Relaxed structures: Im-3m Cr(110) on Fm-3m Cu(110)

3 cells of Cr(110) on 4 of Cu(110), with [1-11] along [1-10]; the film is strained by −1.2% and −1.2% in the plane and +1.4% along its normal. The learned potential PET-MAD placed the film on the substrate, for up to three pairs of terminations. DFT then relaxed up to 6 Å on each side of the interface, with the rest of the substrate held and the rest of the film rigid, and the same atoms of each slab alone.

The interface (Cr36Cu40), relaxed in r2SCAN+rVV10:
76
Lattice="5.0479 0 0 0 7.1388 0 0 0 38.4" pbc="T T F"
Cu 1.266 1.783 7.308
Cu 3.789 1.783 7.308
Cu 1.266 5.352 7.308
Cu 3.789 5.352 7.308
Cu 0.004 3.568 8.443
Cu 2.528 3.568 8.443
Cu 0.004 7.137 8.443
Cu 2.528 7.137 8.443
Cu 1.267 1.785 9.74
Cu 3.791 1.785 9.74
Cu 1.267 5.354 9.74
Cu 3.791 5.354 9.74
Cu 0.001 0 10.975
Cu 2.525 0 10.975
Cu 0.001 3.569 10.975
Cu 2.525 3.569 10.975
Cu 1.262 1.785 12.214
Cu 3.786 1.785 12.214
Cu 1.262 5.354 12.214
Cu 3.786 5.354 12.214
Cu 2.52 3.579 13.502
Cu 5.044 3.579 13.502
Cu 2.518 7.127 13.506
Cu 5.042 7.127 13.505
Cu 1.232 1.785 14.679
Cu 3.756 1.785 14.679
Cu 1.278 5.35 14.731
Cu 3.802 5.35 14.731
Cu 0.051 3.822 16.17
Cu 2.575 3.825 16.172
Cu 0.009 6.865 16.176
Cu 2.532 6.862 16.179
Cu 1.327 1.775 16.951
Cu 3.85 1.775 16.952
Cu 1.316 5.339 18.124
Cu 3.841 5.339 18.123
Cu 0.234 0.435 18.532
Cu 2.757 0.435 18.533
Cu 2.423 3.108 18.534
Cu 4.947 3.109 18.533
Cr 1.325 1.77 20.495
Cr 3.849 1.77 20.495
Cr 0.544 4.195 20.568
Cr 3.068 4.195 20.568
Cr 2.103 6.484 20.565
Cr 4.627 6.484 20.564
Cr 0.471 0.583 22.62
Cr 2.995 0.583 22.62
Cr 2.175 2.956 22.621
Cr 4.699 2.956 22.621
Cr 1.323 5.339 22.65
Cr 3.847 5.339 22.649
Cr 1.323 1.769 24.721
Cr 3.847 1.769 24.721
Cr 0.484 4.145 24.726
Cr 3.008 4.145 24.726
Cr 2.161 6.532 24.726
Cr 4.685 6.532 24.726
Cr 0.481 0.579 26.819
Cr 3.006 0.579 26.819
Cr 2.164 2.959 26.819
Cr 4.688 2.959 26.819
Cr 1.323 5.338 26.819
Cr 3.847 5.338 26.819
Cr 1.323 1.769 28.934
Cr 3.847 1.769 28.934
Cr 0.481 4.149 28.934
Cr 3.006 4.149 28.934
Cr 2.164 6.528 28.934
Cr 4.688 6.528 28.934
Cr 0.481 0.579 31.049
Cr 3.006 0.579 31.049
Cr 2.164 2.959 31.049
Cr 4.688 2.959 31.049
Cr 1.323 5.338 31.049
Cr 3.847 5.338 31.049

The strained slab of Im-3m Cr(110) alone (Cr36), relaxed in r2SCAN+rVV10:
36
Lattice="5.0479 0 0 0 7.1388 0 0 0 24" pbc="T T F"
Cr 1.322 1.768 6.741
Cr 3.846 1.768 6.741
Cr 0.48 4.148 6.741
Cr 3.004 4.148 6.741
Cr 2.163 6.527 6.741
Cr 4.687 6.527 6.741
Cr 0.48 0.578 8.848
Cr 3.004 0.578 8.848
Cr 2.163 2.958 8.848
Cr 4.687 2.958 8.848
Cr 1.322 5.338 8.848
Cr 3.846 5.338 8.848
Cr 1.322 1.768 10.95
Cr 3.846 1.768 10.95
Cr 0.48 4.148 10.95
Cr 3.004 4.148 10.95
Cr 2.163 6.527 10.95
Cr 4.687 6.527 10.95
Cr 0.48 0.578 13.057
Cr 3.004 0.578 13.057
Cr 2.163 2.958 13.057
Cr 4.687 2.958 13.057
Cr 1.322 5.338 13.057
Cr 3.846 5.338 13.057
Cr 1.322 1.768 15.172
Cr 3.846 1.768 15.172
Cr 0.48 4.148 15.172
Cr 3.004 4.148 15.172
Cr 2.163 6.527 15.172
Cr 4.687 6.527 15.172
Cr 0.48 0.578 17.287
Cr 3.004 0.578 17.287
Cr 2.163 2.958 17.287
Cr 4.687 2.958 17.287
Cr 1.322 5.338 17.287
Cr 3.846 5.338 17.287
